Relaxed structures from a DFT study of chd adsorbed on Ru(0001) precovered with 2.9 tmm per nm²

They can include metastable forms and reference structures, such as a clean host or a free molecule. Learned potentials proposed many of the starting structures, and made any amorphous part.

A slab (C12H18Ru64), relaxed in rev-vdW-DF2 with the first 32 atoms held:
94
Lattice="10.8425 0 0 -5.4212 9.3898 0 0 0 25" pbc="T T F"
Ru 0 1.565 6
Ru 2.711 1.565 6
Ru 5.421 1.565 6
Ru 8.132 1.565 6
Ru -1.355 3.912 6
Ru 1.355 3.912 6
Ru 4.066 3.912 6
Ru 6.777 3.912 6
Ru -2.711 6.26 6
Ru 0 6.26 6
Ru 2.711 6.26 6
Ru 5.421 6.26 6
Ru -4.066 8.607 6
Ru -1.355 8.607 6
Ru 1.355 8.607 6
Ru 4.066 8.607 6
Ru 1.355 0.783 8.138
Ru 4.066 0.783 8.138
Ru 6.777 0.783 8.138
Ru 9.487 0.783 8.138
Ru 0 3.13 8.138
Ru 2.711 3.13 8.138
Ru 5.421 3.13 8.138
Ru 8.132 3.13 8.138
Ru -1.355 5.477 8.138
Ru 1.355 5.477 8.138
Ru 4.066 5.477 8.138
Ru 6.777 5.477 8.138
Ru -2.711 7.825 8.138
Ru 0 7.825 8.138
Ru 2.711 7.825 8.138
Ru 5.421 7.825 8.138
Ru 0.017 6.27 10.25
Ru 0 1.572 10.261
Ru 2.717 1.568 10.258
Ru 5.42 1.569 10.259
Ru 8.139 1.567 10.256
Ru -1.35 3.893 10.252
Ru 1.355 3.907 10.278
Ru 4.072 3.906 10.262
Ru 6.786 3.906 10.278
Ru -2.716 6.27 10.255
Ru 2.722 6.266 10.28
Ru 5.423 6.264 10.283
Ru -4.063 8.603 10.279
Ru -1.35 8.61 10.274
Ru 1.364 8.606 10.278
Ru 4.072 8.612 10.259
Ru 1.347 0.798 12.3
Ru 6.787 0.797 12.299
Ru 1.39 5.471 12.308
Ru 4.067 5.472 12.307
Ru 6.755 5.453 12.322
Ru -1.346 5.556 12.315
Ru -2.728 7.834 12.308
Ru 0.022 7.837 12.304
Ru 4.062 0.743 12.357
Ru 9.487 0.809 12.376
Ru 2.697 3.123 12.363
Ru 5.43 3.117 12.366
Ru 0.005 3.194 12.371
Ru 8.123 3.19 12.359
Ru 2.707 7.827 12.381
Ru 5.428 7.824 12.379
C 8.161 4.18 14.33
C -0.144 4.083 14.391
C -1.384 4.871 14.401
C -1.338 6.306 14.418
C 9.486 0.607 14.533
C 4.038 0.746 14.523
C 4.045 2.193 14.508
C 2.799 2.93 14.516
C 5.302 2.914 14.514
C 4.058 8.542 14.527
H 7.315 4.849 14.604
C 2.795 7.826 14.554
C 5.316 7.818 14.551
H 0.731 4.674 14.715
H -2.247 6.841 14.729
H -0.406 6.784 14.75
H 3.12 0.283 14.907
H 4.947 0.273 14.916
H -0.44 1.048 14.947
H 6.153 2.334 14.893
H 1.936 2.368 14.893
H 8.086 3.257 14.927
H 2.847 6.802 14.945
H 5.257 6.794 14.939
H 8.581 1.065 14.951
H -0.188 3.143 14.963
H 2.864 3.937 14.951
H 5.253 3.919 14.956
H -4.681 8.377 14.971
H 1.951 8.391 14.968

A slab (C12H18Ru64), relaxed in rev-vdW-DF2 with the first 32 atoms held:
94
Lattice="10.8425 0 0 -5.4212 9.3898 0 0 0 25" pbc="T T F"
Ru 0 1.565 6
Ru 2.711 1.565 6
Ru 5.421 1.565 6
Ru 8.132 1.565 6
Ru -1.355 3.912 6
Ru 1.355 3.912 6
Ru 4.066 3.912 6
Ru 6.777 3.912 6
Ru -2.711 6.26 6
Ru 0 6.26 6
Ru 2.711 6.26 6
Ru 5.421 6.26 6
Ru -4.066 8.607 6
Ru -1.355 8.607 6
Ru 1.355 8.607 6
Ru 4.066 8.607 6
Ru 1.355 0.783 8.138
Ru 4.066 0.783 8.138
Ru 6.777 0.783 8.138
Ru 9.487 0.783 8.138
Ru 0 3.13 8.138
Ru 2.711 3.13 8.138
Ru 5.421 3.13 8.138
Ru 8.132 3.13 8.138
Ru -1.355 5.477 8.138
Ru 1.355 5.477 8.138
Ru 4.066 5.477 8.138
Ru 6.777 5.477 8.138
Ru -2.711 7.825 8.138
Ru 0 7.825 8.138
Ru 2.711 7.825 8.138
Ru 5.421 7.825 8.138
Ru -1.35 3.882 10.246
Ru -2.729 6.271 10.249
Ru 0.029 6.27 10.246
Ru 0.004 1.56 10.279
Ru 2.72 1.562 10.261
Ru 5.422 1.565 10.262
Ru 8.139 1.558 10.28
Ru 1.364 3.907 10.277
Ru 4.073 3.906 10.261
Ru 6.778 3.908 10.277
Ru 2.717 6.259 10.279
Ru 5.427 6.259 10.276
Ru -4.062 8.602 10.276
Ru -1.351 8.608 10.277
Ru 1.365 8.605 10.279
Ru 4.071 8.604 10.264
Ru -1.348 5.473 12.248
Ru 1.359 0.78 12.306
Ru 6.779 0.781 12.307
Ru 0.023 3.137 12.329
Ru 8.11 3.138 12.33
Ru 6.783 5.445 12.337
Ru 1.361 5.453 12.329
Ru 4.069 5.476 12.306
Ru -2.679 7.836 12.337
Ru -0.017 7.84 12.33
Ru 4.068 0.77 12.368
Ru 9.491 0.792 12.385
Ru 2.702 3.134 12.364
Ru 5.433 3.135 12.368
Ru 2.705 7.815 12.385
Ru 5.438 7.817 12.381
C -2.644 4.761 14.23
C -0.12 4.765 14.228
C -1.381 6.952 14.23
C -1.382 5.493 14.345
C 4.061 0.905 14.527
C 4.055 2.354 14.518
C 2.797 3.073 14.526
C 5.307 3.083 14.527
C 4.068 8.607 14.534
C 9.479 0.67 14.554
H -0.137 3.722 14.601
H 8.222 3.719 14.607
H 0.775 5.303 14.601
H 7.306 5.292 14.619
H -2.287 7.459 14.619
H -0.467 7.454 14.608
C 2.816 7.87 14.554
C 5.332 7.89 14.551
H 3.15 0.443 14.93
H 4.975 0.45 14.931
H 1.945 2.508 14.925
H 6.162 2.527 14.935
H 2.851 4.093 14.929
H 5.242 4.104 14.926
H -0.456 1.129 14.966
H 8.563 1.117 14.96
H 2.889 6.853 14.959
H 5.278 6.874 14.963
H 1.963 8.423 14.967
H -4.665 8.46 14.956

A slab (C12H18Ru64), relaxed in rev-vdW-DF2 with the first 32 atoms held:
94
Lattice="10.8425 0 0 -5.4212 9.3898 0 0 0 25" pbc="T T F"
Ru 0 1.565 6
Ru 2.711 1.565 6
Ru 5.421 1.565 6
Ru 8.132 1.565 6
Ru -1.355 3.912 6
Ru 1.355 3.912 6
Ru 4.066 3.912 6
Ru 6.777 3.912 6
Ru -2.711 6.26 6
Ru 0 6.26 6
Ru 2.711 6.26 6
Ru 5.421 6.26 6
Ru -4.066 8.607 6
Ru -1.355 8.607 6
Ru 1.355 8.607 6
Ru 4.066 8.607 6
Ru 1.355 0.783 8.138
Ru 4.066 0.783 8.138
Ru 6.777 0.783 8.138
Ru 9.487 0.783 8.138
Ru 0 3.13 8.138
Ru 2.711 3.13 8.138
Ru 5.421 3.13 8.138
Ru 8.132 3.13 8.138
Ru -1.355 5.477 8.138
Ru 1.355 5.477 8.138
Ru 4.066 5.477 8.138
Ru 6.777 5.477 8.138
Ru -2.711 7.825 8.138
Ru 0 7.825 8.138
Ru 2.711 7.825 8.138
Ru 5.421 7.825 8.138
Ru 0 1.571 10.261
Ru 2.716 1.567 10.258
Ru 5.42 1.569 10.258
Ru 8.139 1.566 10.256
Ru -1.35 3.892 10.252
Ru 1.354 3.906 10.278
Ru 4.072 3.906 10.261
Ru 6.785 3.905 10.277
Ru -2.716 6.269 10.256
Ru 0.017 6.269 10.25
Ru 2.722 6.265 10.279
Ru 5.423 6.263 10.283
Ru -4.063 8.602 10.279
Ru -1.35 8.609 10.274
Ru 1.364 8.605 10.278
Ru 4.072 8.611 10.258
Ru 1.346 0.797 12.3
Ru 6.787 0.796 12.298
Ru 1.39 5.47 12.307
Ru 4.067 5.47 12.307
Ru 6.755 5.452 12.323
Ru -1.346 5.554 12.318
Ru -2.728 7.833 12.308
Ru 0.022 7.836 12.304
Ru 4.061 0.741 12.357
Ru 9.485 0.807 12.376
Ru 2.696 3.122 12.363
Ru 5.429 3.115 12.367
Ru 0.004 3.191 12.371
Ru 8.122 3.188 12.359
Ru 2.707 7.823 12.38
Ru 5.429 7.823 12.378
C 8.155 4.169 14.331
C -0.151 4.059 14.398
C -1.387 4.853 14.404
C -1.333 6.287 14.425
C 9.469 0.597 14.532
C 4.035 0.738 14.523
C 4.043 2.184 14.508
C 2.797 2.923 14.515
C 5.3 2.906 14.514
C 4.057 8.531 14.526
H 7.312 4.842 14.602
C 2.803 7.801 14.553
C 5.324 7.822 14.551
H 0.726 4.644 14.726
H -2.239 6.826 14.737
H -0.399 6.76 14.758
H 3.117 0.275 14.906
H 4.944 0.264 14.916
H 8.555 1.043 14.946
H 6.151 2.324 14.892
H 1.934 2.361 14.891
H 8.074 3.247 14.929
H 2.869 6.775 14.937
H 5.279 6.799 14.942
H -0.466 1.048 14.952
H -0.205 3.118 14.967
H 2.862 3.928 14.952
H 5.251 3.909 14.957
H -4.679 8.393 14.967
H 1.954 8.353 14.973

A slab (C12H18Ru64), relaxed in rev-vdW-DF2 with the first 32 atoms held:
94
Lattice="10.8425 0 0 -5.4212 9.3898 0 0 0 25" pbc="T T F"
Ru 0 1.565 6
Ru 2.711 1.565 6
Ru 5.421 1.565 6
Ru 8.132 1.565 6
Ru -1.355 3.912 6
Ru 1.355 3.912 6
Ru 4.066 3.912 6
Ru 6.777 3.912 6
Ru -2.711 6.26 6
Ru 0 6.26 6
Ru 2.711 6.26 6
Ru 5.421 6.26 6
Ru -4.066 8.607 6
Ru -1.355 8.607 6
Ru 1.355 8.607 6
Ru 4.066 8.607 6
Ru 1.355 0.783 8.138
Ru 4.066 0.783 8.138
Ru 6.777 0.783 8.138
Ru 9.487 0.783 8.138
Ru 0 3.13 8.138
Ru 2.711 3.13 8.138
Ru 5.421 3.13 8.138
Ru 8.132 3.13 8.138
Ru -1.355 5.477 8.138
Ru 1.355 5.477 8.138
Ru 4.066 5.477 8.138
Ru 6.777 5.477 8.138
Ru -2.711 7.825 8.138
Ru 0 7.825 8.138
Ru 2.711 7.825 8.138
Ru 5.421 7.825 8.138
Ru 0.007 1.574 10.266
Ru 2.709 1.573 10.257
Ru 5.426 1.564 10.261
Ru 8.137 1.571 10.273
Ru -1.345 3.911 10.274
Ru 1.357 3.915 10.274
Ru 4.063 3.906 10.273
Ru 6.792 3.907 10.258
Ru -2.694 6.25 10.264
Ru 0.002 6.252 10.273
Ru 2.703 6.253 10.265
Ru 5.424 6.258 10.264
Ru -4.06 8.601 10.264
Ru -1.343 8.599 10.273
Ru 1.353 8.596 10.258
Ru 4.075 8.606 10.264
Ru 1.368 0.721 12.343
Ru 4.086 0.783 12.294
Ru 6.767 0.795 12.298
Ru 9.486 0.789 12.297
Ru 5.415 3.111 12.298
Ru 4.065 5.47 12.296
Ru 6.726 5.494 12.342
Ru -2.7 7.825 12.296
Ru 5.424 7.819 12.29
Ru 2.759 7.863 12.343
Ru 0.008 3.098 12.386
Ru 2.742 3.098 12.371
Ru 8.095 3.117 12.371
Ru -1.381 5.487 12.385
Ru 1.381 5.497 12.385
Ru 0.016 7.865 12.371
C 1.479 0.496 14.506
C 1.498 1.936 14.49
C 0.232 2.659 14.502
C 2.761 2.662 14.501
C 7.697 3.32 14.498
C 7.702 4.777 14.488
C -1.88 5.51 14.5
C 6.463 5.512 14.505
C 1.644 5.917 14.501
C 1.641 7.375 14.489
C 0.384 8.111 14.5
C 2.899 8.078 14.504
H 2.401 0.001 14.839
H 3.621 2.05 14.814
H 6.736 2.882 14.809
H 5.574 4.962 14.838
H 2.868 9.123 14.838
H 0.486 9.161 14.814
H 0.569 0.029 14.899
H -0.599 2.037 14.862
H 2.598 5.508 14.86
H -2.004 6.541 14.858
H 6.512 6.535 14.896
H 3.758 7.522 14.897
H 8.536 2.858 15.026
H 0.271 3.623 15.019
H 2.739 3.621 15.025
H -1.069 4.995 15.023
H 0.79 5.472 15.021
H -0.44 7.615 15.021

A slab (C18H26Ru64), relaxed in rev-vdW-DF2 with the first 32 atoms held:
108
Lattice="10.8425 0 0 -5.4212 9.3898 0 0 0 27.5" pbc="T T F"
Ru 0 1.565 6
Ru 2.711 1.565 6
Ru 5.421 1.565 6
Ru 8.132 1.565 6
Ru -1.355 3.912 6
Ru 1.355 3.912 6
Ru 4.066 3.912 6
Ru 6.777 3.912 6
Ru -2.711 6.26 6
Ru 0 6.26 6
Ru 2.711 6.26 6
Ru 5.421 6.26 6
Ru -4.066 8.607 6
Ru -1.355 8.607 6
Ru 1.355 8.607 6
Ru 4.066 8.607 6
Ru 1.355 0.783 8.138
Ru 4.066 0.783 8.138
Ru 6.777 0.783 8.138
Ru 9.487 0.783 8.138
Ru 0 3.13 8.138
Ru 2.711 3.13 8.138
Ru 5.421 3.13 8.138
Ru 8.132 3.13 8.138
Ru -1.355 5.477 8.138
Ru 1.355 5.477 8.138
Ru 4.066 5.477 8.138
Ru 6.777 5.477 8.138
Ru -2.711 7.825 8.138
Ru 0 7.825 8.138
Ru 2.711 7.825 8.138
Ru 5.421 7.825 8.138
Ru 0 1.573 10.262
Ru 2.716 1.568 10.258
Ru 5.42 1.569 10.258
Ru 8.139 1.567 10.255
Ru -1.35 3.893 10.254
Ru 1.354 3.907 10.278
Ru 4.071 3.906 10.261
Ru 6.786 3.906 10.277
Ru -2.715 6.269 10.258
Ru 0.016 6.269 10.252
Ru 2.722 6.265 10.278
Ru 5.424 6.264 10.283
Ru -4.063 8.602 10.278
Ru -1.351 8.609 10.274
Ru 1.363 8.605 10.278
Ru 4.072 8.611 10.258
Ru 1.346 0.797 12.3
Ru 6.787 0.797 12.3
Ru 1.391 5.474 12.306
Ru 4.066 5.47 12.306
Ru 6.756 5.453 12.323
Ru -1.344 5.555 12.323
Ru -2.729 7.834 12.308
Ru 0.022 7.836 12.305
Ru 4.06 0.742 12.356
Ru 9.486 0.806 12.372
Ru 2.694 3.123 12.364
Ru 5.427 3.117 12.361
Ru 0.002 3.19 12.374
Ru 8.12 3.187 12.359
Ru 2.706 7.825 12.377
Ru 5.428 7.821 12.378
C 8.143 4.162 14.333
C -0.168 4.023 14.413
C -1.393 4.833 14.411
C -1.325 6.267 14.437
C 9.485 0.589 14.523
C 4.036 0.739 14.522
C 4.041 2.186 14.505
C 2.794 2.923 14.518
C 5.296 2.911 14.505
C 2.79 7.81 14.548
C 4.055 8.522 14.516
H 7.304 4.844 14.597
C 5.314 7.798 14.55
H 0.714 4.595 14.749
H -2.226 6.814 14.746
H -0.386 6.73 14.772
H 3.117 0.275 14.905
H 4.947 0.266 14.909
H -0.438 1.025 14.937
H 6.152 2.331 14.872
H 1.93 2.36 14.894
H 8.053 3.243 14.936
H 2.841 6.784 14.935
H 5.252 6.772 14.936
H 8.586 1.047 14.953
H -0.245 3.081 14.979
H 2.859 3.929 14.953
H 5.248 3.914 14.951
H -4.685 8.356 14.974
H 1.953 8.379 14.972
H 5.567 1.48 17.046
H 4.015 9.085 17.078
C 6.476 1.046 17.468
H 0.293 8.454 17.469
C 1.139 9.111 17.692
C 7.582 1.934 17.815
H 7.416 3.014 17.794
C 8.795 1.434 18.123
H 2.503 7.478 18.062
C 3.623 9.34 18.083
H -1.21 2.101 18.337
C 2.353 8.527 18.364
H 4.415 9.058 18.793
H 2.158 8.502 19.456

A slab (C18H26Ru64), relaxed in rev-vdW-DF2 with the first 32 atoms held:
108
Lattice="10.8425 0 0 -5.4212 9.3898 0 0 0 27.5" pbc="T T F"
Ru 0 1.565 6
Ru 2.711 1.565 6
Ru 5.421 1.565 6
Ru 8.132 1.565 6
Ru -1.355 3.912 6
Ru 1.355 3.912 6
Ru 4.066 3.912 6
Ru 6.777 3.912 6
Ru -2.711 6.26 6
Ru 0 6.26 6
Ru 2.711 6.26 6
Ru 5.421 6.26 6
Ru -4.066 8.607 6
Ru -1.355 8.607 6
Ru 1.355 8.607 6
Ru 4.066 8.607 6
Ru 1.355 0.783 8.138
Ru 4.066 0.783 8.138
Ru 6.777 0.783 8.138
Ru 9.487 0.783 8.138
Ru 0 3.13 8.138
Ru 2.711 3.13 8.138
Ru 5.421 3.13 8.138
Ru 8.132 3.13 8.138
Ru -1.355 5.477 8.138
Ru 1.355 5.477 8.138
Ru 4.066 5.477 8.138
Ru 6.777 5.477 8.138
Ru -2.711 7.825 8.138
Ru 0 7.825 8.138
Ru 2.711 7.825 8.138
Ru 5.421 7.825 8.138
Ru 0.013 1.56 10.28
Ru 2.72 1.56 10.258
Ru 5.43 1.556 10.256
Ru 8.131 1.56 10.277
Ru -1.355 3.913 10.261
Ru 1.366 3.901 10.278
Ru 4.069 3.908 10.278
Ru 6.79 3.908 10.258
Ru 2.718 6.241 10.253
Ru -2.699 6.252 10.259
Ru 0.004 6.264 10.28
Ru 5.429 6.255 10.274
Ru -4.061 8.607 10.276
Ru -1.341 8.603 10.26
Ru 1.343 8.613 10.253
Ru 4.085 8.609 10.256
Ru 9.492 0.816 12.318
Ru 0 3.129 12.304
Ru 5.431 3.117 12.298
Ru 1.333 5.447 12.311
Ru 4.069 5.456 12.306
Ru -2.691 7.826 12.299
Ru 2.776 7.781 12.322
Ru 5.443 7.834 12.306
Ru 1.357 0.776 12.374
Ru 4.093 0.769 12.373
Ru 6.835 0.76 12.364
Ru 2.72 3.135 12.38
Ru 8.121 3.125 12.362
Ru -1.35 5.487 12.369
Ru 6.748 5.5 12.356
Ru 0.051 7.79 12.373
C 7.615 0.236 14.352
C 3.387 7.409 14.432
C 0.865 7.466 14.396
C 2.162 8.157 14.41
C 1.4 0.89 14.536
C 3.913 0.871 14.533
C 2.66 1.611 14.521
C 7.961 3.334 14.503
C 7.989 4.783 14.507
C -1.578 5.471 14.521
C 6.753 5.534 14.526
H 8.61 0.646 14.627
C 2.675 3.062 14.553
H 0.948 6.409 14.71
H 4.301 7.931 14.745
H 3.341 6.361 14.76
H 6.839 0.745 14.948
H 0.549 1.463 14.924
H 7.019 2.901 14.868
H 1.762 3.528 14.944
H 5.878 4.998 14.918
H -1.617 6.498 14.903
H 6.827 6.561 14.905
H -1.591 9.248 14.945
H 4.763 1.423 14.954
H 8.842 2.857 14.952
H 3.588 3.507 14.967
H -0.75 4.892 14.952
H 0.071 7.964 14.975
H -3.967 9.272 14.967
H 10.072 0.224 16.448
H -1.771 3.721 17.335
H 8.18 1.402 17.415
H 0.666 4.052 17.36
C 10.103 0.396 17.546
C -1.098 2.885 17.54
C 0.237 3.067 17.564
C 0.683 0.699 17.932
C 9.156 1.548 17.903
C 1.132 1.968 17.913
H 4.334 8.848 18.004
H 2.179 2.191 18.131
H -4.061 9.26 18.151
H 8.957 1.542 18.995

A slab (C18H26Ru64), relaxed in rev-vdW-DF2 with the first 32 atoms held:
108
Lattice="10.8425 0 0 -5.4212 9.3898 0 0 0 27.5" pbc="T T F"
Ru 0 1.565 6
Ru 2.711 1.565 6
Ru 5.421 1.565 6
Ru 8.132 1.565 6
Ru -1.355 3.912 6
Ru 1.355 3.912 6
Ru 4.066 3.912 6
Ru 6.777 3.912 6
Ru -2.711 6.26 6
Ru 0 6.26 6
Ru 2.711 6.26 6
Ru 5.421 6.26 6
Ru -4.066 8.607 6
Ru -1.355 8.607 6
Ru 1.355 8.607 6
Ru 4.066 8.607 6
Ru 1.355 0.783 8.138
Ru 4.066 0.783 8.138
Ru 6.777 0.783 8.138
Ru 9.487 0.783 8.138
Ru 0 3.13 8.138
Ru 2.711 3.13 8.138
Ru 5.421 3.13 8.138
Ru 8.132 3.13 8.138
Ru -1.355 5.477 8.138
Ru 1.355 5.477 8.138
Ru 4.066 5.477 8.138
Ru 6.777 5.477 8.138
Ru -2.711 7.825 8.138
Ru 0 7.825 8.138
Ru 2.711 7.825 8.138
Ru 5.421 7.825 8.138
Ru 0.018 6.27 10.248
Ru -0.001 1.573 10.264
Ru 2.715 1.568 10.258
Ru 5.42 1.57 10.258
Ru 8.139 1.566 10.255
Ru -1.35 3.892 10.252
Ru 1.353 3.907 10.279
Ru 4.071 3.906 10.262
Ru 6.784 3.906 10.278
Ru -2.716 6.27 10.257
Ru 2.723 6.265 10.278
Ru 5.424 6.263 10.283
Ru -4.063 8.603 10.278
Ru -1.351 8.609 10.273
Ru 1.363 8.606 10.278
Ru 4.072 8.612 10.258
Ru 1.345 0.795 12.302
Ru 6.787 0.799 12.297
Ru 6.76 5.449 12.329
Ru 1.393 5.474 12.305
Ru 4.066 5.471 12.307
Ru -1.342 5.554 12.312
Ru -2.73 7.835 12.309
Ru 0.02 7.835 12.304
Ru 4.062 0.743 12.352
Ru 9.486 0.807 12.377
Ru 2.691 3.121 12.364
Ru 5.425 3.116 12.369
Ru -0.001 3.193 12.376
Ru 8.118 3.187 12.356
Ru 2.701 7.829 12.38
Ru 5.422 7.818 12.374
C 8.12 4.224 14.305
C -0.192 4.039 14.415
C -1.404 4.872 14.399
C -1.31 6.306 14.41
C 9.493 0.596 14.533
C 4.041 0.737 14.514
C 4.033 2.183 14.507
C 2.779 2.909 14.517
C 5.284 2.917 14.518
C 5.267 7.778 14.537
C 4.024 8.531 14.523
H 7.288 4.925 14.553
C 2.747 7.844 14.556
H -2.2 6.875 14.714
H 0.695 4.596 14.761
H -0.367 6.755 14.751
H 3.129 0.26 14.894
H 4.954 0.27 14.906
H -0.415 1.006 14.939
H 1.918 2.335 14.883
H 6.137 2.341 14.898
H 7.995 3.314 14.914
H 5.177 6.748 14.908
H 8.606 1.082 14.959
H -0.289 3.098 14.977
H 2.832 3.913 14.958
H 5.226 3.921 14.961
H 2.774 6.821 14.952
H -4.723 8.307 14.977
H 1.912 8.431 14.958
H -3.712 6.48 16.442
H 2.383 1.175 17.301
C 2.212 0.119 17.522
C -3.567 6.678 17.525
H 0.095 0.302 17.564
H 5.179 7.239 17.668
C -2.205 7.293 17.716
C -2.055 8.631 17.698
C -4.461 9.031 17.658
H -1.337 6.634 17.801
H -1.063 9.08 17.786
H 7.218 5.693 18.014
C 6.155 7.591 18.037
H 6.104 7.53 19.144

A slab (C18H26Ru64), relaxed in rev-vdW-DF2 with the first 32 atoms held:
108
Lattice="10.8425 0 0 -5.4212 9.3898 0 0 0 27.5" pbc="T T F"
Ru 0 1.565 6
Ru 2.711 1.565 6
Ru 5.421 1.565 6
Ru 8.132 1.565 6
Ru -1.355 3.912 6
Ru 1.355 3.912 6
Ru 4.066 3.912 6
Ru 6.777 3.912 6
Ru -2.711 6.26 6
Ru 0 6.26 6
Ru 2.711 6.26 6
Ru 5.421 6.26 6
Ru -4.066 8.607 6
Ru -1.355 8.607 6
Ru 1.355 8.607 6
Ru 4.066 8.607 6
Ru 1.355 0.783 8.138
Ru 4.066 0.783 8.138
Ru 6.777 0.783 8.138
Ru 9.487 0.783 8.138
Ru 0 3.13 8.138
Ru 2.711 3.13 8.138
Ru 5.421 3.13 8.138
Ru 8.132 3.13 8.138
Ru -1.355 5.477 8.138
Ru 1.355 5.477 8.138
Ru 4.066 5.477 8.138
Ru 6.777 5.477 8.138
Ru -2.711 7.825 8.138
Ru 0 7.825 8.138
Ru 2.711 7.825 8.138
Ru 5.421 7.825 8.138
Ru 0.018 6.269 10.249
Ru -0.001 1.573 10.265
Ru 2.716 1.568 10.258
Ru 5.42 1.57 10.259
Ru 8.138 1.566 10.254
Ru -1.35 3.892 10.253
Ru 1.354 3.907 10.278
Ru 4.071 3.906 10.263
Ru 6.784 3.906 10.278
Ru -2.715 6.269 10.257
Ru 2.723 6.265 10.277
Ru 5.425 6.263 10.283
Ru -4.063 8.603 10.277
Ru -1.351 8.609 10.274
Ru 1.363 8.606 10.278
Ru 4.072 8.612 10.257
Ru 1.345 0.795 12.302
Ru 6.787 0.798 12.298
Ru 6.76 5.449 12.327
Ru 1.393 5.475 12.304
Ru 4.065 5.471 12.307
Ru -1.342 5.555 12.316
Ru -2.73 7.835 12.309
Ru 0.02 7.836 12.304
Ru 4.062 0.743 12.355
Ru 9.489 0.806 12.376
Ru 2.691 3.122 12.364
Ru 5.425 3.117 12.369
Ru -0.001 3.193 12.376
Ru 8.118 3.185 12.356
Ru 2.702 7.83 12.38
Ru 5.422 7.817 12.371
C 8.12 4.205 14.309
C -0.193 4.023 14.419
C -1.405 4.854 14.403
C -1.315 6.288 14.421
C 9.523 0.591 14.531
C 4.039 0.746 14.519
C 4.033 2.192 14.509
C 2.78 2.918 14.518
C 5.284 2.924 14.518
C 5.266 7.755 14.532
C 4.036 8.527 14.521
H 7.287 4.905 14.558
C 2.75 7.857 14.556
H -2.209 6.853 14.72
H 0.693 4.58 14.766
H -0.372 6.738 14.759
H 3.126 0.271 14.899
H 4.954 0.28 14.91
H -0.375 0.986 14.927
H 1.919 2.347 14.887
H 6.137 2.349 14.899
H 7.997 3.295 14.919
H 5.154 6.727 14.898
H 8.648 1.088 14.969
H -0.292 3.08 14.979
H 2.834 3.924 14.956
H 5.226 3.929 14.959
H 2.764 6.836 14.958
H -4.716 8.266 14.979
H 1.924 8.457 14.956
H 6.952 6.354 16.511
H -1.877 8.169 17.031
H 2.135 0.775 17.31
C -2.925 8.074 17.33
C -3.516 6.699 17.498
C -3.7 9.167 17.476
H 10.5 0.514 17.716
H -2.744 5.971 17.792
C -5.111 9.035 17.826
C 5.25 7.87 18.298
H 5.623 5.747 18.454
C 6.174 6.699 18.508
H 4.203 7.779 18.595
H 6.581 6.757 19.539

A slab (C18H26Ru64), relaxed in rev-vdW-DF2 with the first 32 atoms held:
108
Lattice="10.8425 0 0 -5.4212 9.3898 0 0 0 27.5" pbc="T T F"
Ru 0 1.565 6
Ru 2.711 1.565 6
Ru 5.421 1.565 6
Ru 8.132 1.565 6
Ru -1.355 3.912 6
Ru 1.355 3.912 6
Ru 4.066 3.912 6
Ru 6.777 3.912 6
Ru -2.711 6.26 6
Ru 0 6.26 6
Ru 2.711 6.26 6
Ru 5.421 6.26 6
Ru -4.066 8.607 6
Ru -1.355 8.607 6
Ru 1.355 8.607 6
Ru 4.066 8.607 6
Ru 1.355 0.783 8.138
Ru 4.066 0.783 8.138
Ru 6.777 0.783 8.138
Ru 9.487 0.783 8.138
Ru 0 3.13 8.138
Ru 2.711 3.13 8.138
Ru 5.421 3.13 8.138
Ru 8.132 3.13 8.138
Ru -1.355 5.477 8.138
Ru 1.355 5.477 8.138
Ru 4.066 5.477 8.138
Ru 6.777 5.477 8.138
Ru -2.711 7.825 8.138
Ru 0 7.825 8.138
Ru 2.711 7.825 8.138
Ru 5.421 7.825 8.138
Ru 0.001 1.57 10.259
Ru 2.718 1.568 10.257
Ru 5.422 1.569 10.258
Ru 8.139 1.569 10.259
Ru -1.35 3.892 10.253
Ru 1.357 3.906 10.278
Ru 4.072 3.905 10.262
Ru 6.788 3.905 10.278
Ru -2.716 6.269 10.253
Ru 0.015 6.269 10.254
Ru 2.72 6.264 10.281
Ru 5.421 6.264 10.28
Ru -4.062 8.604 10.278
Ru -1.35 8.609 10.273
Ru 1.364 8.604 10.278
Ru 4.071 8.612 10.257
Ru 1.349 0.797 12.299
Ru 6.79 0.795 12.301
Ru 1.384 5.463 12.316
Ru 4.069 5.47 12.306
Ru 6.747 5.464 12.311
Ru -1.354 5.553 12.319
Ru -2.727 7.829 12.308
Ru 0.023 7.838 12.306
Ru 4.066 0.742 12.353
Ru 9.492 0.806 12.376
Ru 2.703 3.119 12.365
Ru 5.437 3.12 12.366
Ru 0.013 3.19 12.364
Ru 8.131 3.189 12.37
Ru 2.71 7.824 12.375
Ru 5.431 7.822 12.378
C -0.061 4.129 14.36
C 8.246 4.06 14.391
C -1.348 4.836 14.408
C -1.381 6.271 14.426
C 9.504 0.589 14.53
C 4.071 0.74 14.516
C 4.069 2.186 14.508
C 2.816 2.913 14.518
C 5.318 2.921 14.516
C 2.821 7.803 14.54
C 4.082 8.523 14.523
H 0.79 4.782 14.644
C 5.342 7.804 14.553
H 7.374 4.665 14.704
H -2.315 6.755 14.746
H -0.475 6.802 14.749
H 3.159 0.268 14.906
H 4.985 0.264 14.895
H -0.428 1.039 14.949
H 8.594 1.039 14.944
H 1.96 2.336 14.892
H 6.181 2.355 14.888
H -0.017 3.198 14.948
H 2.879 6.778 14.928
H 5.286 6.779 14.939
H 8.274 3.126 14.974
H 2.869 3.917 14.96
H 5.256 3.926 14.957
H -4.656 8.366 14.971
H 1.974 8.355 14.963
H 6.999 0.839 16.526
H 0.443 6.287 17.186
H -1.319 8.004 17.155
H 4.744 0.997 17.439
C -0.296 8.26 17.443
C 0.668 7.319 17.47
C 6.882 0.648 17.615
C 5.427 0.271 17.907
C 2.018 7.651 17.915
C 2.41 8.936 18.003
H 7.143 1.595 18.113
H 2.713 6.84 18.139
H 3.436 9.191 18.28
H 5.24 0.326 18.999
